Relaxed structures from a DFT study of interstitial H near the interface of pseudomorphic Si0.5Ge0.5 on Si(001)

They can include metastable forms and reference structures, such as a clean host or a free molecule. Learned potentials proposed many of the starting structures, and made any amorphous part.

A periodic cell (Ge60HSi180, charge +1), relaxed in HSE06:
241
Lattice="12.174 0 0 0 12.174 0 0 0 33.1968" pbc="T T T"
Ge 7.906 0.597 0.689
Si 11.59 1.819 0.674
Si 3.042 3.022 0.731
Si 6.67 4.267 0.669
Ge 10.342 5.472 0.666
Ge 1.832 6.67 0.716
Si 5.462 7.969 0.687
Ge 9.114 9.165 0.702
Ge 0.626 10.311 0.7
Si 4.266 11.574 0.726
Ge 6.07 6.112 2.048
Ge 0.022 0.022 2.109
Si 3.648 1.208 2.109
Ge 7.244 2.453 2.105
Ge 10.993 3.628 2.097
Si 2.409 4.815 2.109
Ge 9.784 7.319 2.127
Si 1.225 8.497 2.122
Si 4.89 9.765 2.093
Si 8.474 10.963 2.124
Si 1.86 0.617 3.51
Si 5.438 1.791 3.512
Ge 9.121 3.042 3.515
Si 0.622 4.258 3.516
Ge 4.225 5.476 3.493
Ge 7.894 6.731 3.521
Si 11.634 7.879 3.514
Ge 3.053 9.153 3.503
Si 6.676 10.365 3.506
Ge 10.313 11.558 3.504
Ge 1.217 2.428 4.938
Ge 4.854 3.619 4.936
Si 0.019 6.065 4.881
Si 3.639 7.307 4.891
Si 7.279 8.566 4.887
Ge 10.988 9.701 4.899
Si 2.462 11.008 4.898
Si 6.073 12.172 4.892
Ge 9.717 1.212 4.987
Ge 8.487 4.872 4.956
Si 7.838 0.617 6.318
Si 6.677 4.218 6.345
Ge 10.386 5.475 6.335
Ge 1.838 6.661 6.303
Ge 5.466 7.906 6.277
Ge 9.115 9.089 6.312
Ge 0.639 10.424 6.325
Si 4.26 11.6 6.268
Si 11.569 1.815 6.368
Si 3.029 3.058 6.358
Ge 3.65 1.217 7.735
Si 7.25 2.413 7.705
Si 10.984 3.626 7.715
Si 2.457 4.851 7.738
Ge 6.07 6.053 7.738
Si 9.709 7.273 7.743
Ge 1.196 8.526 7.725
Ge 4.846 9.78 7.688
Ge 8.541 10.988 7.71
Si 0 0.04 7.776
Si 1.813 0.62 9.149
Si 5.476 1.867 9.136
Ge 9.118 3.014 9.06
Ge 0.622 4.239 9.146
Si 4.237 5.444 9.14
Si 7.907 6.698 9.106
Ge 6.692 10.37 9.14
Si 10.372 11.546 9.126
Ge 11.517 7.895 9.161
Ge 3.029 9.155 9.167
Ge 9.723 1.18 10.533
Si 4.827 3.643 10.523
Ge 8.494 4.871 10.492
Si 10.895 9.741 10.526
Si 2.396 11.001 10.523
Ge 6.103 0.066 10.565
Si 1.258 2.415 10.556
Si 0.032 6.077 10.551
Ge 3.655 7.265 10.57
Ge 7.304 8.497 10.554
Ge 11.593 1.801 11.947
Si 3.044 3.05 11.939
Ge 6.656 4.223 11.944
Ge 10.347 5.509 11.911
Si 9.115 9.185 11.946
Ge 0.571 10.338 11.896
Ge 4.21 11.605 11.941
Si 7.928 0.62 12.001
Si 1.819 6.639 11.959
Si 5.484 7.884 11.96
Si 3.647 1.272 13.337
Si 2.445 4.847 13.346
Ge 1.214 8.485 13.333
Ge 4.883 9.73 13.331
Si 8.548 10.979 13.345
Si 12.119 12.116 13.334
Si 7.322 2.425 13.366
Ge 10.914 3.659 13.362
Ge 6.055 6.079 13.404
Ge 9.683 7.345 13.355
Ge 1.817 0.531 14.664
Si 0.591 4.346 14.691
Si 10.343 11.546 14.748
Ge 5.478 1.823 14.776
Si 9.083 3.069 14.773
Si 4.209 5.465 14.794
Si 7.903 6.669 14.787
Ge 11.536 7.953 14.796
Ge 3.061 9.081 14.787
Ge 6.729 10.375 14.764
Ge 0.851 2.35 15.921
Ge 9.674 1.203 16.143
Si 4.94 3.701 16.16
Si 8.534 4.878 16.162
Ge 0.01 6.086 16.207
Si 3.663 7.261 16.199
Ge 7.317 8.497 16.194
Si 10.935 9.786 16.188
Ge 2.434 10.943 16.217
Si 6.077 12.171 16.194
H 2.217 2.638 16.841
Si 7.866 0.593 17.579
Si 11.466 1.806 17.619
Si 6.735 4.289 17.555
Si 10.324 5.469 17.566
Si 1.858 6.711 17.581
Si 5.461 7.898 17.573
Si 9.153 9.144 17.576
Si 0.57 10.347 17.575
Si 4.291 11.568 17.578
Si 3.351 3.144 17.777
Si 7.31 2.446 18.921
Si 10.941 3.67 18.945
Si 6.099 6.093 18.935
Si 9.75 7.309 18.925
Si 1.214 8.528 18.934
Si 4.872 9.732 18.933
Si 8.52 10.956 18.936
Si 0.001 12.168 18.942
Si 3.713 1.182 18.997
Si 2.446 4.925 18.992
Si 1.827 0.62 20.299
Si 5.526 1.832 20.335
Si 9.126 3.044 20.303
Si 0.606 4.255 20.303
Si 4.294 5.497 20.329
Si 7.925 6.704 20.291
Si 11.57 7.906 20.294
Si 3.042 9.142 20.291
Si 6.7 10.34 20.296
Si 10.343 11.571 20.3
Si 10.959 9.738 21.649
Si 9.74 1.22 21.661
Si 1.221 2.438 21.664
Si 4.881 3.658 21.676
Si 8.524 4.878 21.654
Si 0.005 6.088 21.658
Si 3.661 7.326 21.666
Si 7.312 8.522 21.658
Si 2.438 10.963 21.655
Si 6.11 12.163 21.67
Si 7.926 0.605 23.028
Si 11.566 1.828 23.017
Si 3.048 3.048 23.02
Si 6.708 4.269 23.026
Si 10.352 5.479 23.014
Si 1.833 6.699 23.014
Si 5.488 7.922 23.021
Si 9.138 9.131 23.015
Si 0.609 10.351 23.01
Si 4.266 11.571 23.013
Si 0.002 0.001 24.373
Si 3.657 1.22 24.373
Si 7.313 2.436 24.377
Si 10.96 3.655 24.375
Si 2.439 4.875 24.375
Si 6.092 6.094 24.379
Si 9.745 7.305 24.373
Si 1.219 8.526 24.369
Si 4.875 9.747 24.374
Si 8.532 10.953 24.381
Si 1.829 0.614 25.727
Si 5.483 1.829 25.729
Si 9.137 3.043 25.735
Si 0.612 4.268 25.731
Si 4.265 5.479 25.732
Si 7.92 6.697 25.734
Si 11.569 7.917 25.731
Si 3.046 9.134 25.725
Si 6.7 10.35 25.732
Si 10.354 11.566 25.737
Si 6.09 0.002 27.086
Si 9.744 1.218 27.094
Si 1.222 2.441 27.086
Si 4.875 3.652 27.088
Si 8.525 4.868 27.091
Si 0.002 6.092 27.091
Si 3.651 7.307 27.083
Si 7.306 8.522 27.089
Si 10.959 9.741 27.093
Si 2.438 10.961 27.081
Si 7.912 0.61 28.445
Si 11.573 1.829 28.446
Si 3.048 3.048 28.444
Si 6.699 4.257 28.448
Si 10.35 5.479 28.448
Si 1.829 6.702 28.447
Si 5.477 7.908 28.438
Si 9.129 9.134 28.449
Si 0.616 10.354 28.442
Si 4.262 11.567 28.44
Si 0.015 0.005 29.803
Si 3.652 1.219 29.799
Si 7.3 2.429 29.81
Si 10.962 3.652 29.805
Si 2.442 4.875 29.802
Si 6.08 6.082 29.8
Si 9.731 7.304 29.803
Si 1.22 8.533 29.801
Si 4.869 9.735 29.788
Si 8.52 10.962 29.806
Si 11.562 7.92 31.145
Si 10.357 11.575 31.148
Si 1.839 0.607 31.171
Si 5.465 1.828 31.167
Si 9.133 3.038 31.157
Si 0.622 4.255 31.157
Si 4.261 5.48 31.171
Si 7.899 6.696 31.159
Si 3.051 9.135 31.157
Si 6.684 10.349 31.151
Si 9.768 1.222 32.517
Si 1.237 2.435 32.531
Si 4.844 3.647 32.536
Si 8.484 4.854 32.501
Si 0.006 6.092 32.483
Si 3.668 7.319 32.52
Si 7.276 8.524 32.51
Si 10.954 9.748 32.495
Si 2.474 10.958 32.527
Si 6.054 12.164 32.511

A periodic cell (Ge60HSi180, charge +1), relaxed in HSE06:
241
Lattice="12.174 0 0 0 12.174 0 0 0 33.1968" pbc="T T T"
Ge 7.907 0.597 0.69
Si 11.591 1.819 0.673
Si 3.044 3.022 0.731
Si 6.671 4.267 0.67
Ge 10.344 5.472 0.666
Ge 1.833 6.67 0.715
Si 5.463 7.969 0.686
Ge 9.115 9.164 0.701
Ge 0.627 10.311 0.699
Si 4.267 11.574 0.726
Ge 6.074 6.113 2.048
Ge 0.027 0.023 2.109
Si 3.654 1.209 2.109
Ge 7.249 2.455 2.106
Ge 10.998 3.63 2.096
Si 2.414 4.816 2.109
Ge 9.788 7.319 2.127
Si 1.23 8.498 2.122
Si 4.895 9.766 2.093
Si 8.479 10.964 2.124
Si 1.866 0.618 3.509
Si 5.444 1.792 3.513
Ge 9.127 3.045 3.516
Si 0.628 4.26 3.516
Ge 4.23 5.477 3.494
Ge 7.899 6.733 3.521
Si 11.64 7.881 3.514
Ge 3.06 9.152 3.503
Si 6.682 10.367 3.506
Ge 10.318 11.56 3.503
Si 6.083 0.001 4.893
Ge 1.227 2.431 4.936
Ge 4.864 3.621 4.937
Si 0.028 6.067 4.88
Si 3.649 7.308 4.893
Si 7.287 8.568 4.888
Ge 10.997 9.704 4.898
Si 2.472 11.009 4.895
Ge 9.727 1.216 4.985
Ge 8.498 4.877 4.959
Si 7.85 0.622 6.317
Si 6.688 4.221 6.346
Ge 10.398 5.481 6.338
Ge 1.847 6.663 6.304
Ge 5.476 7.906 6.28
Ge 9.124 9.093 6.312
Ge 0.651 10.424 6.322
Si 4.27 11.602 6.267
Si 11.58 1.818 6.366
Si 3.039 3.06 6.358
Ge 3.662 1.219 7.734
Si 7.266 2.417 7.706
Si 10.999 3.63 7.712
Si 2.468 4.854 7.738
Ge 6.087 6.055 7.742
Si 9.725 7.283 7.746
Ge 1.206 8.528 7.726
Ge 4.855 9.782 7.688
Ge 8.557 10.995 7.708
Si 0.018 0.043 7.771
Si 1.826 0.624 9.149
Si 5.49 1.869 9.134
Ge 9.136 3.017 9.061
Ge 0.635 4.242 9.146
Si 4.25 5.448 9.139
Si 7.927 6.7 9.108
Ge 6.705 10.379 9.132
Si 10.395 11.547 9.121
Ge 11.53 7.908 9.171
Ge 3.038 9.158 9.168
Ge 9.758 1.182 10.525
Si 4.841 3.646 10.519
Ge 8.528 4.876 10.497
Si 0.041 6.08 10.55
Ge 7.325 8.509 10.544
Si 10.92 9.759 10.543
Si 2.406 11.005 10.524
Ge 6.116 0.069 10.564
Si 1.273 2.419 10.558
Ge 3.665 7.267 10.57
Si 3.061 3.054 11.938
Ge 6.678 4.225 11.93
Ge 10.378 5.498 11.933
Si 5.5 7.904 11.943
Si 9.13 9.193 11.947
Ge 0.591 10.37 11.925
Ge 4.22 11.607 11.94
Si 7.964 0.61 11.977
Ge 11.615 1.807 11.958
Si 1.824 6.642 11.955
Si 3.647 1.269 13.335
Si 7.386 2.423 13.327
Si 2.433 4.844 13.342
Ge 1.22 8.488 13.329
Ge 4.892 9.733 13.333
Si 8.568 10.985 13.35
Ge 10.972 3.658 13.394
Ge 6.091 6.1 13.376
Ge 9.701 7.35 13.35
Si 12.162 12.155 13.379
Ge 1.84 0.603 14.737
Ge 5.539 1.786 14.701
Si 4.21 5.521 14.736
Si 9.117 3.067 14.77
Si 0.641 4.293 14.754
Si 7.922 6.679 14.784
Ge 11.545 7.959 14.796
Ge 3.065 9.077 14.784
Ge 6.738 10.386 14.763
Si 10.362 11.558 14.753
Si 5.173 3.78 15.936
Si 8.56 4.883 16.15
Si 6.083 0.004 16.204
Ge 9.704 1.21 16.153
Ge 1.144 2.442 16.161
Ge 0.015 6.083 16.19
Si 3.662 7.263 16.208
Ge 7.322 8.504 16.191
Si 10.941 9.79 16.189
Ge 2.433 10.94 16.204
H 4.038 3.204 16.887
Si 7.883 0.595 17.572
Si 11.51 1.819 17.593
Si 6.768 4.3 17.562
Si 10.34 5.468 17.567
Si 1.844 6.709 17.579
Si 5.463 7.905 17.569
Si 9.156 9.145 17.575
Si 0.572 10.352 17.578
Si 4.276 11.564 17.572
Si 2.772 2.954 17.805
Si 7.292 2.432 18.915
Si 10.928 3.652 18.941
Si 6.085 6.097 18.93
Si 9.745 7.305 18.922
Si 1.207 8.529 18.933
Si 4.866 9.734 18.932
Si 8.51 10.953 18.935
Si 12.153 12.172 18.941
Si 3.645 1.151 19.005
Si 2.41 4.923 19
Si 1.789 0.582 20.331
Si 5.48 1.84 20.306
Si 9.106 3.043 20.299
Si 0.571 4.26 20.32
Si 4.279 5.475 20.315
Si 7.916 6.701 20.287
Si 11.562 7.904 20.294
Si 3.034 9.136 20.29
Si 6.69 10.339 20.294
Si 10.329 11.566 20.3
Si 10.946 9.734 21.65
Si 6.084 12.17 21.65
Si 9.723 1.217 21.657
Si 1.204 2.432 21.666
Si 4.866 3.651 21.675
Si 8.51 4.874 21.653
Si 12.158 6.092 21.672
Si 3.649 7.311 21.652
Si 7.3 8.518 21.655
Si 2.421 10.938 21.677
Si 7.904 0.605 23.017
Si 11.549 1.825 23.018
Si 3.033 3.042 23.02
Si 6.694 4.264 23.022
Si 10.332 5.477 23.021
Si 1.823 6.694 23.014
Si 5.474 7.913 23.013
Si 9.124 9.126 23.014
Si 0.59 10.337 23.022
Si 4.256 11.567 23.012
Si 3.646 1.216 24.372
Si 7.3 2.433 24.374
Si 10.947 3.652 24.377
Si 2.428 4.87 24.375
Si 6.08 6.089 24.376
Si 9.73 7.304 24.378
Si 1.208 8.515 24.377
Si 4.866 9.74 24.369
Si 8.515 10.952 24.372
Si 12.162 12.172 24.373
Si 1.818 0.61 25.727
Si 5.473 1.825 25.728
Si 9.125 3.039 25.735
Si 0.601 4.264 25.731
Si 4.255 5.476 25.731
Si 7.906 6.694 25.735
Si 11.557 7.91 25.735
Si 3.038 9.131 25.725
Si 6.69 10.344 25.729
Si 10.338 11.563 25.733
Si 9.735 1.215 27.093
Si 1.214 2.438 27.085
Si 4.867 3.65 27.087
Si 8.516 4.865 27.091
Si 12.168 6.087 27.094
Si 3.644 7.304 27.083
Si 7.298 8.52 27.089
Si 10.95 9.739 27.091
Si 2.43 10.958 27.08
Si 6.082 12.172 27.083
Si 7.904 0.607 28.445
Si 11.566 1.827 28.445
Si 3.041 3.046 28.443
Si 6.691 4.254 28.449
Si 10.342 5.475 28.449
Si 1.822 6.7 28.447
Si 5.47 7.906 28.439
Si 9.122 9.131 28.448
Si 0.608 10.352 28.439
Si 4.255 11.565 28.439
Si 0.011 0.004 29.802
Si 3.648 1.218 29.799
Si 7.296 2.426 29.809
Si 10.958 3.649 29.806
Si 2.438 4.874 29.801
Si 6.077 6.081 29.8
Si 9.727 7.302 29.803
Si 1.216 8.532 29.8
Si 4.865 9.735 29.788
Si 8.516 10.96 29.805
Si 11.559 7.919 31.145
Si 10.354 11.573 31.148
Si 1.836 0.606 31.171
Si 5.463 1.827 31.167
Si 9.129 3.035 31.158
Si 0.619 4.254 31.156
Si 4.258 5.479 31.171
Si 7.896 6.695 31.159
Si 3.048 9.134 31.157
Si 6.681 10.348 31.151
Si 9.768 1.221 32.517
Si 1.238 2.435 32.53
Si 4.844 3.647 32.536
Si 8.484 4.854 32.501
Si 0.006 6.091 32.483
Si 3.669 7.32 32.519
Si 7.277 8.523 32.509
Si 10.955 9.747 32.494
Si 2.474 10.958 32.527
Si 6.054 12.164 32.512

A periodic cell (Ge60HSi180, net moment 1 μB), relaxed in HSE06:
241
Lattice="12.174 0 0 0 12.174 0 0 0 33.1968" pbc="T T T"
Ge 7.909 0.595 0.69
Si 11.592 1.815 0.672
Si 3.046 3.019 0.73
Si 6.673 4.264 0.669
Ge 10.345 5.469 0.664
Ge 1.835 6.667 0.714
Si 5.467 7.966 0.685
Ge 9.117 9.162 0.701
Ge 0.629 10.309 0.699
Si 4.269 11.571 0.726
Ge 6.075 6.108 2.047
Ge 0.027 0.019 2.109
Si 3.654 1.205 2.109
Ge 7.248 2.452 2.106
Ge 10.996 3.623 2.094
Si 2.415 4.811 2.108
Ge 9.789 7.315 2.126
Si 1.231 8.493 2.121
Si 4.898 9.762 2.091
Si 8.48 10.96 2.124
Si 1.868 0.61 3.51
Si 5.445 1.784 3.514
Ge 9.127 3.038 3.518
Si 0.627 4.25 3.512
Ge 4.232 5.468 3.493
Ge 7.901 6.725 3.521
Si 11.642 7.873 3.512
Ge 3.064 9.143 3.501
Si 6.684 10.359 3.507
Ge 10.319 11.552 3.504
Ge 1.226 2.422 4.937
Ge 4.864 3.612 4.939
Si 0.025 6.054 4.875
Si 3.65 7.297 4.892
Si 7.288 8.558 4.888
Ge 10.998 9.694 4.898
Si 2.476 10.998 4.893
Si 6.083 12.166 4.894
Ge 9.725 1.207 4.987
Ge 8.498 4.869 4.961
Si 7.851 0.609 6.322
Si 6.688 4.21 6.349
Ge 10.399 5.471 6.34
Ge 1.845 6.641 6.296
Ge 5.478 7.893 6.28
Ge 9.127 9.079 6.313
Ge 0.658 10.409 6.318
Si 4.271 11.589 6.268
Si 11.579 1.808 6.367
Si 3.039 3.047 6.359
Ge 3.661 1.205 7.736
Si 7.267 2.405 7.709
Si 10.998 3.618 7.717
Si 2.468 4.839 7.74
Ge 6.086 6.043 7.747
Ge 1.2 8.501 7.715
Ge 4.856 9.767 7.688
Ge 8.557 10.977 7.711
Si 0.023 0.028 7.764
Si 9.723 7.27 7.753
Si 1.823 0.611 9.15
Si 5.49 1.853 9.134
Ge 9.136 3.005 9.066
Si 4.249 5.431 9.143
Si 7.925 6.685 9.116
Ge 6.706 10.356 9.137
Si 10.406 11.525 9.111
Ge 0.635 4.228 9.152
Ge 11.532 7.89 9.176
Ge 3.032 9.12 9.15
Ge 9.773 1.158 10.509
Si 4.84 3.628 10.523
Ge 8.522 4.861 10.508
Si 10.921 9.743 10.544
Si 2.389 10.963 10.492
Ge 6.117 0.051 10.563
Si 1.274 2.406 10.567
Si 0.043 6.065 10.559
Ge 3.664 7.248 10.576
Ge 7.317 8.488 10.561
Si 3.062 3.048 11.95
Ge 6.668 4.214 11.943
Ge 10.376 5.485 11.942
Ge 0.59 10.358 11.928
Ge 4.205 11.55 11.896
Si 7.98 0.588 11.961
Ge 11.611 1.799 11.964
Si 1.827 6.626 11.967
Si 5.494 7.866 11.966
Si 9.132 9.176 11.951
Si 3.61 1.197 13.276
Si 7.418 2.401 13.299
Ge 1.221 8.48 13.338
Ge 4.889 9.713 13.334
Si 8.574 10.972 13.349
Ge 10.96 3.648 13.408
Si 2.434 4.837 13.367
Ge 6.066 6.061 13.415
Ge 9.698 7.335 13.361
Si 12.168 12.15 13.384
Ge 5.616 1.455 14.479
Ge 1.83 0.63 14.751
Si 9.106 3.054 14.788
Si 0.633 4.284 14.764
Si 4.189 5.521 14.79
Si 7.919 6.645 14.789
Ge 11.543 7.951 14.806
Ge 3.056 9.102 14.796
Ge 6.756 10.33 14.758
Si 10.366 11.552 14.753
H 5.177 2.755 15.513
Ge 9.734 1.21 16.161
Ge 1.219 2.485 16.196
Si 8.515 4.857 16.17
Ge 0.007 6.078 16.203
Si 3.643 7.29 16.212
Ge 7.328 8.463 16.201
Si 10.944 9.79 16.193
Ge 2.434 10.969 16.208
Si 6.113 12.101 16.211
Si 4.762 3.973 16.425
Si 7.893 0.616 17.569
Si 11.555 1.843 17.584
Si 6.724 4.334 17.612
Si 10.314 5.465 17.569
Si 1.84 6.712 17.598
Si 5.454 7.908 17.579
Si 9.156 9.149 17.578
Si 0.575 10.368 17.58
Si 4.28 11.587 17.582
Si 3.012 3.093 17.656
Si 12.165 0.02 18.939
Si 3.664 1.236 18.943
Si 7.289 2.452 18.922
Si 10.936 3.662 18.943
Si 9.745 7.313 18.928
Si 1.206 8.542 18.934
Si 4.869 9.75 18.931
Si 8.513 10.969 18.932
Si 2.407 4.907 18.992
Si 6.095 6.13 18.974
Si 1.824 0.625 20.291
Si 5.479 1.848 20.303
Si 9.111 3.055 20.295
Si 0.575 4.285 20.321
Si 4.262 5.496 20.315
Si 7.924 6.736 20.314
Si 11.563 7.919 20.297
Si 3.037 9.151 20.289
Si 6.693 10.357 20.294
Si 10.337 11.585 20.294
Si 10.948 9.753 21.647
Si 6.086 0.013 21.65
Si 9.727 1.232 21.656
Si 1.209 2.449 21.653
Si 4.867 3.669 21.667
Si 8.515 4.888 21.654
Si 12.157 6.107 21.676
Si 3.648 7.328 21.658
Si 7.308 8.55 21.672
Si 2.43 10.974 21.652
Si 7.907 0.62 23.016
Si 11.557 1.838 23.011
Si 3.035 3.057 23.012
Si 6.695 4.278 23.018
Si 10.333 5.494 23.024
Si 1.822 6.712 23.016
Si 5.476 7.931 23.016
Si 9.132 9.152 23.023
Si 0.601 10.362 23.006
Si 4.258 11.581 23.008
Si 12.166 0.012 24.369
Si 3.647 1.23 24.367
Si 7.303 2.447 24.371
Si 10.952 3.664 24.373
Si 2.431 4.883 24.37
Si 6.083 6.102 24.373
Si 9.73 7.32 24.379
Si 1.21 8.537 24.37
Si 4.866 9.755 24.369
Si 8.52 10.973 24.379
Si 1.822 0.621 25.724
Si 5.475 1.836 25.724
Si 9.129 3.051 25.731
Si 0.605 4.275 25.729
Si 4.257 5.486 25.727
Si 7.907 6.707 25.735
Si 11.561 7.926 25.732
Si 3.039 9.143 25.723
Si 6.692 10.357 25.729
Si 10.345 11.578 25.735
Si 6.083 0.01 27.083
Si 9.739 1.228 27.093
Si 1.217 2.448 27.083
Si 4.869 3.659 27.085
Si 8.519 4.875 27.088
Si 12.171 6.099 27.089
Si 3.645 7.314 27.08
Si 7.298 8.531 27.089
Si 10.951 9.75 27.091
Si 2.432 10.969 27.08
Si 7.907 0.614 28.443
Si 11.57 1.835 28.445
Si 3.044 3.052 28.441
Si 6.695 4.261 28.446
Si 10.346 5.483 28.445
Si 1.825 6.707 28.444
Si 5.471 7.913 28.438
Si 9.123 9.138 28.447
Si 0.611 10.36 28.439
Si 4.257 11.573 28.438
Si 0.012 0.01 29.801
Si 3.65 1.223 29.798
Si 7.298 2.433 29.808
Si 10.96 3.657 29.804
Si 2.44 4.88 29.8
Si 6.078 6.086 29.798
Si 9.729 7.307 29.8
Si 1.218 8.537 29.799
Si 4.866 9.74 29.787
Si 8.517 10.966 29.804
Si 11.561 7.921 31.144
Si 10.356 11.575 31.147
Si 1.839 0.608 31.17
Si 5.465 1.829 31.166
Si 9.132 3.038 31.156
Si 0.622 4.256 31.156
Si 4.261 5.481 31.17
Si 7.898 6.697 31.156
Si 3.049 9.136 31.156
Si 6.683 10.351 31.15
Si 9.768 1.221 32.515
Si 1.239 2.436 32.529
Si 4.845 3.648 32.535
Si 8.485 4.854 32.499
Si 0.008 6.092 32.482
Si 3.67 7.32 32.518
Si 7.279 8.524 32.507
Si 10.956 9.748 32.493
Si 2.476 10.959 32.527
Si 6.055 12.165 32.511
